Relaxed structures: F-43m AlP(110) on R-3m RbLaO2(10-14)

4 cells of AlP(110) on 3 of RbLaO2(10-14), with [1-10] along [20-2-1]; the film is strained by +2.2% and +0.8% in the plane and −0.8% along its normal. The learned potential PET-MAD placed the film on the substrate, for up to three pairs of terminations. DFT then relaxed up to 6 Å on each side of the interface, with the rest of the substrate held and the rest of the film rigid, and the same atoms of each slab alone.

The interface (40 Al, 21 La, 42 O, 40 P and 21 Rb atoms), relaxed in r2SCAN+rVV10:
164
Lattice="0 7.7844 0 -11.1671 0 0 0 0 50.4" pbc="T T F"
Rb -11.164 4.903 6.778
Rb -7.441 4.903 6.778
Rb -3.719 4.903 6.778
O -9.307 7.276 6.98
O -5.585 7.276 6.98
O -1.862 7.276 6.98
La -7.446 0.943 7.096
La -3.724 0.943 7.096
La -0.002 0.943 7.096
O -9.306 2.611 7.278
O -5.584 2.611 7.278
O -1.861 2.611 7.278
O -11.164 1.218 9.42
O -7.442 1.218 9.42
O -3.72 1.218 9.42
La -9.309 2.841 9.646
La -5.586 2.841 9.646
La -1.864 2.841 9.646
Rb -9.303 6.656 9.714
Rb -5.58 6.656 9.714
Rb -1.858 6.656 9.714
O -7.444 4.396 9.925
O -3.722 4.396 9.925
O 0 4.396 9.925
O -9.306 2.97 12.137
O -5.583 2.97 12.137
O -1.861 2.97 12.137
Rb -7.445 0.664 12.375
Rb -3.722 0.664 12.375
Rb 0 0.664 12.375
La -7.445 4.557 12.375
La -3.722 4.557 12.375
La 0 4.557 12.375
O -9.306 6.144 12.613
O -5.583 6.144 12.613
O -1.861 6.144 12.613
O -7.445 4.75 14.825
O -3.722 4.75 14.825
O 0 4.75 14.825
Rb -9.306 2.445 15.063
Rb -5.583 2.445 15.063
Rb -1.861 2.445 15.063
La -9.306 6.337 15.063
La -5.583 6.337 15.063
La -1.861 6.337 15.063
O -7.445 0.139 15.301
O -3.722 0.139 15.301
O 0 0.139 15.301
O -9.306 6.53 17.513
O -5.583 6.53 17.513
O -1.861 6.53 17.513
La -7.445 0.332 17.751
La -3.722 0.332 17.751
La 0 0.332 17.751
Rb -7.445 4.224 17.751
Rb -3.722 4.224 17.751
Rb 0 4.224 17.751
O -9.306 1.919 17.989
O -5.583 1.919 17.989
O -1.861 1.919 17.989
O -7.426 0.522 20.196
O -3.713 0.501 20.2
O -0.012 0.491 20.195
La -5.577 2.09 20.428
Rb -9.319 5.973 20.411
Rb -5.597 5.971 20.397
Rb -1.825 6.018 20.437
La -9.312 2.055 20.467
La -1.842 2.092 20.504
O -7.439 3.66 20.704
O -3.685 3.711 20.771
O -0.019 3.699 20.824
O -9.29 2.236 22.827
O -5.547 2.281 22.829
O -1.849 2.309 22.872
O -9.312 5.312 23.033
La -7.448 3.906 23.054
O -5.562 5.315 23.088
Rb -3.828 7.767 23.12
La -11.037 3.777 23.221
La -3.815 3.788 23.162
Rb -7.404 7.734 23.228
Rb -11.103 7.7 23.542
O -1.599 5.287 24.339
Al -2.121 5.4 25.992
P -9.025 3.507 26.149
P -9.019 7.426 26.206
P -3.485 7.354 26.236
P -3.535 3.484 26.259
Al -2.432 1.537 26.714
Al -7.921 1.579 26.839
Al -7.927 5.464 26.781
P -0.649 5.439 28.019
Al -10.399 3.546 28.128
Al -10.412 7.352 28.141
P -0.571 1.559 28.156
Al -4.775 3.51 28.206
Al -4.743 7.376 28.179
P -6.131 1.548 28.283
P -6.154 5.451 28.259
Al -1.963 5.443 30.045
Al -1.991 1.553 30.115
P -8.998 3.496 30.088
P -3.371 3.505 30.127
P -9.007 7.383 30.096
P -3.371 7.385 30.125
Al -7.612 1.543 30.156
Al -7.61 5.444 30.156
P -6.175 1.549 32.03
P -0.591 1.549 32.03
Al -10.374 3.495 32.03
Al -4.791 3.495 32.03
P -6.175 5.441 32.03
P -0.591 5.441 32.03
Al -10.374 7.387 32.03
Al -4.791 7.387 32.03
Al -7.582 1.549 33.946
Al -1.999 1.549 33.946
P -8.967 3.495 33.946
P -3.383 3.495 33.946
Al -7.582 5.441 33.946
Al -1.999 5.441 33.946
P -8.967 7.387 33.946
P -3.383 7.387 33.946
P -6.175 1.549 35.862
P -0.591 1.549 35.862
Al -10.374 3.495 35.862
Al -4.791 3.495 35.862
P -6.175 5.441 35.862
P -0.591 5.441 35.862
Al -10.374 7.387 35.862
Al -4.791 7.387 35.862
Al -7.582 1.549 37.778
Al -1.999 1.549 37.778
P -8.967 3.495 37.778
P -3.383 3.495 37.778
Al -7.582 5.441 37.778
Al -1.999 5.441 37.778
P -8.967 7.387 37.778
P -3.383 7.387 37.778
P -6.197 1.551 39.706
P -0.614 1.551 39.706
Al -10.387 3.497 39.67
Al -4.804 3.497 39.67
P -6.197 5.443 39.706
P -0.614 5.443 39.706
Al -10.387 7.389 39.67
Al -4.804 7.389 39.67
P -8.964 3.494 41.597
P -3.381 3.494 41.597
P -8.964 7.386 41.597
P -3.381 7.386 41.597
Al -7.584 1.548 41.678
Al -2 1.548 41.678
Al -7.584 5.44 41.678
Al -2 5.44 41.678
Al -10.78 3.496 43.07
Al -5.197 3.496 43.07
Al -10.78 7.388 43.07
Al -5.197 7.388 43.07
P -6.301 1.548 43.666
P -0.718 1.548 43.666
P -6.301 5.44 43.666
P -0.718 5.44 43.666

The strained slab of F-43m AlP(110) alone (40 Al and 40 P atoms), relaxed in r2SCAN+rVV10:
80
Lattice="0 7.7844 0 -11.1671 0 0 0 0 30.72" pbc="T T F"
P -9.053 3.469 6.597
P -3.47 3.469 6.598
P -9.053 7.361 6.597
P -3.47 7.361 6.597
Al -7.949 1.525 7.194
Al -2.364 1.525 7.195
Al -7.947 5.417 7.193
Al -2.364 5.417 7.194
Al -10.334 3.47 8.586
Al -4.75 3.469 8.587
Al -10.333 7.361 8.586
Al -4.75 7.361 8.586
P -6.131 1.523 8.666
P -0.548 1.524 8.666
P -6.133 5.416 8.666
P -0.548 5.416 8.666
Al -7.553 1.527 10.595
Al -1.969 1.526 10.595
P -8.949 3.473 10.559
P -3.364 3.472 10.56
Al -7.553 5.418 10.595
Al -1.969 5.418 10.595
P -8.947 7.365 10.56
P -3.364 7.365 10.559
P -6.133 1.524 12.487
P -0.549 1.524 12.487
Al -10.332 3.47 12.487
Al -4.749 3.47 12.487
P -6.133 5.416 12.487
P -0.549 5.416 12.487
Al -10.332 7.362 12.487
Al -4.749 7.362 12.487
Al -7.54 1.524 14.403
Al -1.957 1.524 14.403
P -8.925 3.47 14.403
P -3.341 3.47 14.403
Al -7.54 5.416 14.403
Al -1.957 5.416 14.403
P -8.925 7.362 14.403
P -3.341 7.362 14.403
P -6.133 1.524 16.319
P -0.549 1.524 16.319
Al -10.332 3.47 16.319
Al -4.749 3.47 16.319
P -6.133 5.416 16.319
P -0.549 5.416 16.319
Al -10.332 7.362 16.319
Al -4.749 7.362 16.319
Al -7.54 1.524 18.235
Al -1.957 1.524 18.235
P -8.925 3.47 18.235
P -3.341 3.47 18.235
Al -7.54 5.416 18.235
Al -1.957 5.416 18.235
P -8.925 7.362 18.235
P -3.341 7.362 18.235
Al -10.345 3.472 20.127
Al -4.762 3.472 20.127
Al -10.345 7.364 20.127
Al -4.762 7.364 20.127
P -6.155 1.526 20.163
P -0.572 1.526 20.163
P -6.155 5.418 20.163
P -0.572 5.418 20.163
Al -7.542 1.523 22.135
Al -1.958 1.523 22.135
P -8.922 3.469 22.054
P -3.338 3.469 22.054
Al -7.542 5.415 22.135
Al -1.958 5.415 22.135
P -8.922 7.362 22.054
P -3.338 7.362 22.054
Al -10.738 3.471 23.526
Al -5.154 3.471 23.526
Al -10.738 7.363 23.526
Al -5.154 7.363 23.526
P -6.259 1.523 24.123
P -0.676 1.523 24.123
P -6.259 5.415 24.123
P -0.676 5.415 24.123
